Relaxed structures: P-3m1 Mg3Nb6O11(11-20) on Fd-3m Si(110)

1 cell of Mg3Nb6O11(11-20) on 4 of Si(110), with [0001] along [1-10]; the film is strained by +4.0% and +3.2% in the plane and −2.7% along its normal. The learned potential PET-MAD placed the film on the substrate, for up to three pairs of terminations. DFT then relaxed up to 6 Å on each side of the interface, with the rest of the substrate held and the rest of the film rigid, and the same atoms of each slab alone.

The strained slab of P-3m1 Mg3Nb6O11(11-20) alone (24 Mg, 48 Nb and 88 O atoms), relaxed in r2SCAN+rVV10:
160
Lattice="7.6806 0 0 0 10.862 0 0 0 38.4" pbc="T T F"
O 1.073 0.317 7.358
O 3.507 1.883 7.59
Nb 2.384 3.409 7.624
Nb 7.601 1.847 7.65
O 6.217 3.442 7.693
Nb 2.213 0.909 8.872
O 6.229 0.971 8.924
O 3.551 4.362 8.945
Mg 4.911 2.582 8.97
Nb 7.416 4.304 8.999
O 6.372 6.044 9.046
O 1.111 7.988 9.079
O 3.454 10.097 9.136
Mg 4.482 6.04 9.328
Mg 5.35 10.127 9.322
Nb 7.613 1.735 10.312
O 3.57 1.873 10.343
Nb 2.216 3.467 10.298
O 6.293 3.41 10.403
O 1.05 5.318 10.415
Nb 7.607 7.219 10.431
Nb 2.207 8.899 10.409
O 1.037 10.769 10.389
O 3.55 7.255 10.483
O 6.253 8.845 10.464
O 6.326 0.722 11.815
O 3.462 4.492 11.826
Mg 4.274 0.77 11.883
O 1.053 2.641 11.856
Mg 5.492 4.479 11.945
Nb 2.207 6.402 11.884
O 6.197 6.368 11.888
Mg 4.896 8.055 11.902
O 3.594 9.714 11.913
Nb 7.59 9.676 11.878
O 1.055 5.323 13.332
O 3.532 7.23 13.262
Nb 7.565 7.206 13.254
Nb 2.229 8.882 13.251
O 6.257 8.855 13.263
O 1.058 10.758 13.336
O 3.535 1.798 13.41
Nb 7.56 1.77 13.425
Nb 2.229 3.448 13.421
O 6.258 3.42 13.409
O 6.237 0.93 14.805
Nb 2.212 0.972 14.803
Mg 4.896 2.609 14.805
Nb 7.578 4.248 14.801
O 3.557 4.283 14.802
Mg 4.316 6.191 14.803
O 6.327 6.152 14.803
O 1.058 8.042 14.803
O 3.467 9.924 14.806
Mg 5.476 9.889 14.804
O 3.532 1.799 16.196
Nb 7.565 1.775 16.187
O 6.257 3.424 16.196
Nb 2.229 3.451 16.184
O 1.058 5.327 16.269
O 3.535 7.229 16.343
O 6.258 8.851 16.343
O 1.055 10.754 16.265
Nb 7.56 7.201 16.358
Nb 2.229 8.879 16.354
O 6.327 0.721 17.736
Mg 4.316 0.76 17.736
O 1.058 2.611 17.736
O 3.467 4.493 17.739
Mg 5.476 4.458 17.737
Nb 2.212 6.403 17.737
O 6.237 6.361 17.738
Mg 4.896 8.04 17.738
O 3.557 9.714 17.735
Nb 7.578 9.679 17.734
O 3.532 7.23 19.129
Nb 7.565 7.206 19.12
Nb 2.229 8.882 19.117
O 6.257 8.855 19.129
O 1.055 5.323 19.198
O 1.058 10.758 19.202
O 3.535 1.798 19.277
Nb 7.56 1.77 19.291
Nb 2.229 3.448 19.287
O 6.258 3.42 19.276
O 6.237 0.93 20.671
Nb 2.212 0.972 20.67
Mg 4.896 2.609 20.671
Nb 7.578 4.248 20.668
O 3.557 4.283 20.668
Mg 4.316 6.191 20.669
O 6.327 6.152 20.67
O 1.058 8.042 20.669
O 3.467 9.924 20.672
Mg 5.476 9.889 20.67
O 3.532 1.799 22.062
Nb 7.565 1.775 22.053
O 6.257 3.424 22.062
Nb 2.229 3.451 22.05
O 1.058 5.327 22.135
O 1.055 10.754 22.132
O 3.535 7.229 22.21
Nb 7.56 7.201 22.224
Nb 2.229 8.879 22.221
O 6.258 8.851 22.209
O 6.327 0.721 23.603
Mg 4.316 0.76 23.603
O 1.058 2.611 23.602
O 3.467 4.493 23.605
Mg 5.476 4.458 23.603
Nb 2.212 6.403 23.603
O 6.237 6.361 23.604
Mg 4.896 8.04 23.604
O 3.557 9.714 23.601
Nb 7.578 9.679 23.601
O 3.532 7.23 24.995
Nb 7.565 7.206 24.987
Nb 2.229 8.882 24.983
O 6.257 8.855 24.995
O 3.535 1.798 25.143
O 6.258 3.42 25.142
O 1.055 5.323 25.065
O 1.058 10.758 25.069
Nb 7.56 1.77 25.158
Nb 2.229 3.448 25.154
O 6.205 0.945 26.527
Nb 2.2 0.975 26.528
Mg 4.897 2.622 26.502
Nb 7.594 4.246 26.52
O 3.577 4.284 26.507
Mg 4.267 6.21 26.524
O 1.081 8.027 26.541
Mg 5.496 9.908 26.468
O 6.298 6.138 26.588
O 3.486 9.943 26.584
O 3.557 1.836 27.919
O 6.253 3.402 27.94
Nb 7.606 1.768 28.014
Nb 2.214 3.465 28.003
O 1.061 5.32 28.034
O 6.279 8.838 28.008
O 1.052 10.778 28.01
Nb 7.599 7.185 28.088
O 3.538 7.277 28.078
Nb 2.205 8.9 28.114
Mg 4.484 0.608 29.074
Mg 5.366 4.684 29.084
O 6.365 0.584 29.343
O 1.082 2.606 29.329
O 3.477 4.654 29.286
Mg 4.886 8.028 29.434
Nb 7.455 9.678 29.431
O 6.212 6.391 29.479
O 3.515 9.85 29.495
Nb 2.217 6.333 29.556
Nb 2.328 8.837 30.737
O 3.511 7.323 30.798
Nb 7.507 7.257 30.794
O 6.213 8.823 30.751
O 1.111 5.837 31.124

The interface (8 H, 24 Mg, 48 Nb, 88 O and 96 Si atoms), relaxed in r2SCAN+rVV10:
264
Lattice="7.6806 0 0 0 10.862 0 0 0 60.48" pbc="T T F"
H 0.008 2.223 6.759
H 3.848 2.223 6.759
H 1.932 4.58 6.759
H 5.772 4.58 6.759
H 0.008 7.654 6.759
H 3.848 7.654 6.759
H 1.932 10.011 6.759
H 5.772 10.011 6.759
Si 1.927 0.02 7.974
Si 5.768 0.02 7.974
Si 0.008 1.355 7.975
Si 3.849 1.355 7.975
Si 1.927 5.451 7.974
Si 5.768 5.451 7.974
Si 0.008 6.786 7.975
Si 3.849 6.786 7.975
Si 0.006 2.723 9.875
Si 3.846 2.723 9.875
Si 1.927 4.077 9.873
Si 5.767 4.077 9.873
Si 0.006 8.154 9.875
Si 3.846 8.154 9.875
Si 1.927 9.508 9.873
Si 5.767 9.508 9.873
Si 1.922 0.004 11.789
Si 5.763 0.004 11.789
Si 0.004 1.359 11.787
Si 3.844 1.359 11.787
Si 1.922 5.435 11.789
Si 5.763 5.435 11.789
Si 0.004 6.79 11.787
Si 3.844 6.79 11.787
Si 0 2.716 13.702
Si 3.84 2.716 13.702
Si 1.92 4.073 13.702
Si 5.76 4.073 13.702
Si 0 8.146 13.702
Si 3.84 8.146 13.702
Si 1.92 9.504 13.702
Si 5.76 9.504 13.702
Si 1.92 0 15.622
Si 5.76 0 15.622
Si 0 1.358 15.622
Si 3.84 1.358 15.622
Si 1.92 5.431 15.622
Si 5.76 5.431 15.622
Si 0 6.789 15.622
Si 3.84 6.789 15.622
Si 0 2.716 17.542
Si 3.84 2.716 17.542
Si 1.92 4.073 17.542
Si 5.76 4.073 17.542
Si 0 8.146 17.542
Si 3.84 8.146 17.542
Si 1.92 9.504 17.542
Si 5.76 9.504 17.542
Si 1.92 0 19.462
Si 5.76 0 19.462
Si 0 1.358 19.462
Si 3.84 1.358 19.462
Si 1.92 5.431 19.462
Si 5.76 5.431 19.462
Si 0 6.789 19.462
Si 3.84 6.789 19.462
Si 0 2.716 21.383
Si 3.84 2.716 21.383
Si 1.92 4.073 21.383
Si 5.76 4.073 21.383
Si 0 8.146 21.383
Si 3.84 8.146 21.383
Si 1.92 9.504 21.383
Si 5.76 9.504 21.383
Si 1.92 0 23.303
Si 5.76 0 23.303
Si 0 1.358 23.303
Si 3.84 1.358 23.303
Si 1.92 5.431 23.303
Si 5.76 5.431 23.303
Si 0 6.789 23.303
Si 3.84 6.789 23.303
Si 3.815 2.717 25.236
Si 7.652 2.766 25.166
Si 1.91 4.104 25.231
Si 3.883 8.169 25.196
Si 1.92 9.445 25.193
Si 5.708 4.102 25.267
Si 7.661 8.096 25.27
Si 5.794 9.527 25.261
Si 0.083 1.326 26.983
Si 3.849 1.332 27.143
Si 1.927 5.507 27.127
Si 1.955 10.809 27.082
Si 5.791 0.028 27.225
Si 7.604 6.745 27.237
Si 3.812 6.914 27.161
Si 5.673 5.41 27.275
Si 0.372 2.744 28.77
Si 5.889 3.607 28.913
Si 1.593 9.533 29.026
Si 2.145 4.238 29.051
Si 3.71 8.365 29.074
Si 3.794 2.451 29.206
Si 7.469 8.08 29.152
Si 5.73 9.637 29.245
Nb 6.868 1.071 30.328
O 3.692 7.19 30.324
O 1.134 10.533 30.32
O 6.023 4.179 30.508
Nb 4.453 5.385 30.651
Nb 7.278 9.59 31.643
Mg 2.208 0.559 31.71
O 0.81 2.116 31.651
Nb 4.916 2.446 31.668
Mg 1.404 4.026 31.654
O 5.842 6.231 31.845
O 3.47 9.828 31.816
O 3.452 4.239 31.901
Mg 2.778 8.017 31.91
O 0.875 8.037 32.163
O 3.624 1.449 32.908
Nb 4.887 10.548 32.874
Nb 7.203 1.364 33.002
O 5.985 8.699 33.115
O 0.781 10.616 33.072
O 6.066 3.323 33.182
O 0.775 5.187 33.184
Nb 7.191 6.867 33.202
Nb 4.816 5.124 33.317
O 3.534 6.825 33.306
O 5.977 0.56 34.575
O 0.751 2.437 34.573
Mg 2.786 2.396 34.573
Nb 7.202 4.356 34.648
Mg 2.164 6.015 34.631
Mg 1.591 9.566 34.59
O 3.663 9.597 34.602
O 3.493 4.323 34.698
O 0.84 7.659 34.704
Nb 4.856 7.696 34.65
O 0.819 5.204 36.016
Nb 4.852 5.18 36.007
O 3.544 6.829 36.016
Nb 7.197 6.856 36.004
O 6.022 3.297 36.085
O 6.025 8.732 36.089
O 3.544 1.394 36.163
Nb 7.196 1.422 36.174
O 0.822 10.634 36.163
Nb 4.847 10.606 36.178
Mg 2.182 0.583 37.558
Nb 4.865 2.222 37.554
O 0.844 2.257 37.555
O 3.613 4.126 37.556
Mg 1.603 4.165 37.556
O 6.026 6.016 37.556
O 0.754 7.898 37.559
Mg 2.763 7.863 37.557
O 3.524 9.766 37.558
Nb 7.179 9.809 37.556
O 3.544 1.398 38.949
Nb 7.197 1.425 38.937
O 0.819 10.635 38.949
Nb 4.852 10.611 38.94
O 6.025 3.301 39.022
O 6.022 8.728 39.018
O 0.822 5.203 39.097
Nb 4.847 5.175 39.111
O 3.544 6.825 39.096
Nb 7.196 6.853 39.107
O 6.026 0.585 40.489
Mg 2.763 2.432 40.49
O 0.754 2.467 40.492
O 3.524 4.335 40.491
Nb 7.179 4.378 40.49
Mg 2.182 6.014 40.491
O 0.844 7.688 40.488
Nb 4.865 7.653 40.488
Mg 1.603 9.596 40.489
O 3.613 9.557 40.49
O 0.819 5.204 41.882
Nb 4.852 5.18 41.873
O 3.544 6.829 41.882
Nb 7.197 6.856 41.87
O 3.544 1.394 42.029
Nb 7.196 1.422 42.04
O 6.022 3.297 41.952
O 6.025 8.732 41.955
O 0.822 10.634 42.03
Nb 4.847 10.606 42.044
Mg 2.182 0.583 43.424
Nb 4.865 2.222 43.421
O 0.844 2.257 43.421
O 3.613 4.126 43.423
Mg 1.603 4.165 43.423
O 6.026 6.016 43.422
O 0.754 7.898 43.425
Mg 2.763 7.863 43.423
O 3.524 9.766 43.424
Nb 7.179 9.809 43.423
O 3.544 1.398 44.815
Nb 7.197 1.425 44.803
O 0.819 10.635 44.815
Nb 4.852 10.611 44.807
O 6.025 3.301 44.889
O 6.022 8.728 44.885
O 0.822 5.203 44.963
Nb 4.847 5.175 44.978
O 3.544 6.825 44.962
Nb 7.196 6.853 44.974
O 6.026 0.585 46.355
Mg 2.763 2.432 46.356
O 0.754 2.467 46.358
O 3.524 4.335 46.357
Nb 7.179 4.378 46.356
Mg 2.182 6.014 46.357
O 0.844 7.688 46.354
Nb 4.865 7.653 46.354
Mg 1.603 9.596 46.356
O 3.613 9.557 46.356
O 0.819 5.204 47.748
Nb 4.852 5.18 47.74
O 3.544 6.829 47.748
Nb 7.197 6.856 47.736
O 6.022 3.297 47.818
O 6.025 8.732 47.822
O 3.544 1.394 47.895
Nb 7.196 1.422 47.907
O 0.822 10.634 47.896
Nb 4.847 10.606 47.911
Mg 1.681 4.104 49.233
Nb 7.18 9.824 49.228
Mg 2.17 0.616 49.295
Nb 4.872 2.226 49.305
O 0.841 2.252 49.29
O 3.692 4.165 49.35
O 5.941 5.957 49.31
Mg 2.783 7.812 49.261
O 3.503 9.732 49.307
O 0.811 7.953 49.386
O 6.043 8.698 50.601
O 3.541 1.365 50.707
Nb 7.186 1.415 50.741
O 0.825 5.173 50.722
O 0.794 10.633 50.677
Nb 4.782 10.579 50.694
Nb 7.145 6.808 50.751
O 5.926 3.24 50.889
O 3.385 6.833 51.003
Nb 4.804 5.097 51.12
Mg 1.476 9.263 51.833
Nb 4.821 7.927 51.93
Nb 7.372 4.232 52.019
O 0.809 2.492 52.118
O 6.114 0.45 52.25
Mg 2.071 5.851 52.226
O 3.405 4.342 52.258
O 0.746 7.551 52.343
O 3.318 9.457 52.336
Mg 2.814 2.375 52.389
Nb 6.784 6.722 53.312
Nb 4.768 10.461 53.354
O 0.459 5.175 53.531
O 3.697 1.056 53.685
O 5.639 8.505 53.718

The strained slab of P-3m1 Mg3Nb6O11(11-20) alone (24 Mg, 48 Nb and 88 O atoms), relaxed in r2SCAN+rVV10:
160
Lattice="7.6806 0 0 0 10.862 0 0 0 38.4" pbc="T T F"
O 5.505 3.123 7.497
O 3.587 6.819 7.545
O 0.382 10.704 7.617
Nb 6.704 1.412 7.807
Nb 4.624 5.382 7.82
O 0.639 2.257 8.793
O 3.321 4.185 8.846
Mg 1.969 0.536 8.919
O 6.132 5.926 8.885
Mg 2.682 8.014 8.888
O 3.29 9.919 8.959
O 0.669 8.106 9.102
Nb 7.237 9.817 9.118
Nb 4.759 2.529 9.215
Mg 1.499 3.865 9.483
Nb 4.73 10.714 10.056
O 3.27 1.558 10.165
O 5.859 8.791 10.289
Nb 7.049 1.521 10.373
Nb 7.102 6.963 10.435
O 0.718 10.759 10.427
O 5.979 3.421 10.516
O 0.721 5.329 10.489
Nb 4.725 5.286 10.461
O 3.415 6.962 10.507
O 0.752 2.689 11.716
Nb 4.779 7.778 11.83
O 3.612 9.723 11.824
O 5.872 0.656 11.86
Mg 2.713 2.515 11.921
O 3.433 4.43 11.868
Nb 7.118 4.514 11.926
Mg 2.093 6.178 11.873
O 0.754 7.796 11.879
Mg 1.588 9.671 11.901
Nb 7.114 6.976 13.249
O 5.94 3.418 13.33
O 0.736 5.325 13.261
Nb 4.77 5.301 13.252
O 3.462 6.95 13.261
O 5.943 8.853 13.334
O 3.462 1.515 13.408
Nb 7.114 1.543 13.419
Nb 4.764 10.727 13.423
O 0.74 10.755 13.409
Mg 2.1 0.704 14.803
Nb 4.782 2.343 14.799
O 0.762 2.377 14.8
O 3.531 4.247 14.802
Mg 1.52 4.286 14.801
O 5.943 6.137 14.801
O 0.671 8.019 14.804
Mg 2.681 7.984 14.802
O 3.441 9.887 14.803
Nb 7.097 9.93 14.802
O 3.462 1.519 16.194
Nb 7.114 1.546 16.182
Nb 4.77 10.732 16.185
O 0.736 10.756 16.194
O 5.943 3.422 16.267
O 0.74 5.324 16.342
O 3.462 6.946 16.341
O 5.94 8.849 16.263
Nb 4.764 5.296 16.356
Nb 7.114 6.974 16.352
O 5.943 0.706 17.734
O 0.671 2.588 17.737
Mg 2.681 2.553 17.735
O 3.441 4.456 17.736
Nb 7.097 4.498 17.735
Mg 2.1 6.135 17.736
O 0.762 7.808 17.733
Nb 4.782 7.774 17.733
Mg 1.52 9.717 17.734
O 3.531 9.678 17.735
O 0.736 5.325 19.127
Nb 4.77 5.301 19.119
O 3.462 6.95 19.127
Nb 7.114 6.976 19.115
O 5.94 3.418 19.197
O 5.943 8.853 19.201
O 3.462 1.515 19.274
Nb 7.114 1.543 19.285
Nb 4.764 10.727 19.29
O 0.74 10.755 19.275
Mg 2.1 0.704 20.669
Nb 4.782 2.343 20.666
O 0.762 2.377 20.666
O 3.531 4.247 20.668
Mg 1.52 4.286 20.668
O 5.943 6.137 20.667
O 0.671 8.019 20.67
Mg 2.681 7.984 20.668
O 3.441 9.887 20.669
Nb 7.097 9.93 20.668
Nb 7.114 1.546 22.049
O 3.462 1.519 22.061
O 5.943 3.422 22.134
O 5.94 8.849 22.13
Nb 4.77 10.732 22.052
O 0.736 10.756 22.06
O 0.74 5.324 22.208
Nb 4.764 5.296 22.223
O 3.462 6.946 22.207
Nb 7.114 6.974 22.219
O 5.943 0.706 23.601
O 0.671 2.588 23.603
Mg 2.681 2.553 23.602
O 3.441 4.456 23.602
Nb 7.097 4.498 23.601
Mg 2.1 6.135 23.602
O 0.762 7.808 23.599
Nb 4.782 7.774 23.599
Mg 1.52 9.717 23.601
O 3.531 9.678 23.601
O 0.736 5.325 24.993
Nb 4.77 5.301 24.985
O 3.462 6.95 24.994
Nb 7.114 6.976 24.982
O 3.462 1.515 25.14
O 5.94 3.418 25.063
O 5.943 8.853 25.067
O 0.74 10.755 25.141
Nb 7.114 1.543 25.152
Nb 4.764 10.727 25.156
Mg 2.088 0.736 26.54
O 0.758 2.373 26.535
Mg 1.598 4.225 26.478
Mg 2.7 7.933 26.506
Nb 7.097 9.945 26.474
Nb 4.79 2.347 26.55
O 3.61 4.286 26.595
O 5.859 6.078 26.555
O 0.728 8.073 26.631
O 3.421 9.853 26.552
O 5.961 8.819 27.846
Nb 4.699 10.7 27.939
O 0.712 10.754 27.922
O 3.459 1.486 27.952
Nb 7.104 1.536 27.986
O 0.743 5.294 27.967
Nb 7.063 6.928 27.996
O 5.844 3.361 28.135
O 3.303 6.954 28.248
Nb 4.721 5.218 28.365
Mg 1.393 9.384 29.078
Nb 4.738 8.048 29.175
Nb 7.289 4.353 29.264
O 0.727 2.613 29.363
O 6.032 0.571 29.495
O 3.323 4.463 29.503
Mg 1.989 5.972 29.471
Mg 2.732 2.496 29.634
O 0.664 7.672 29.588
O 3.236 9.578 29.581
Nb 6.702 6.843 30.557
Nb 4.686 10.582 30.599
O 0.376 5.296 30.776
O 3.614 1.177 30.93
O 5.557 8.626 30.963
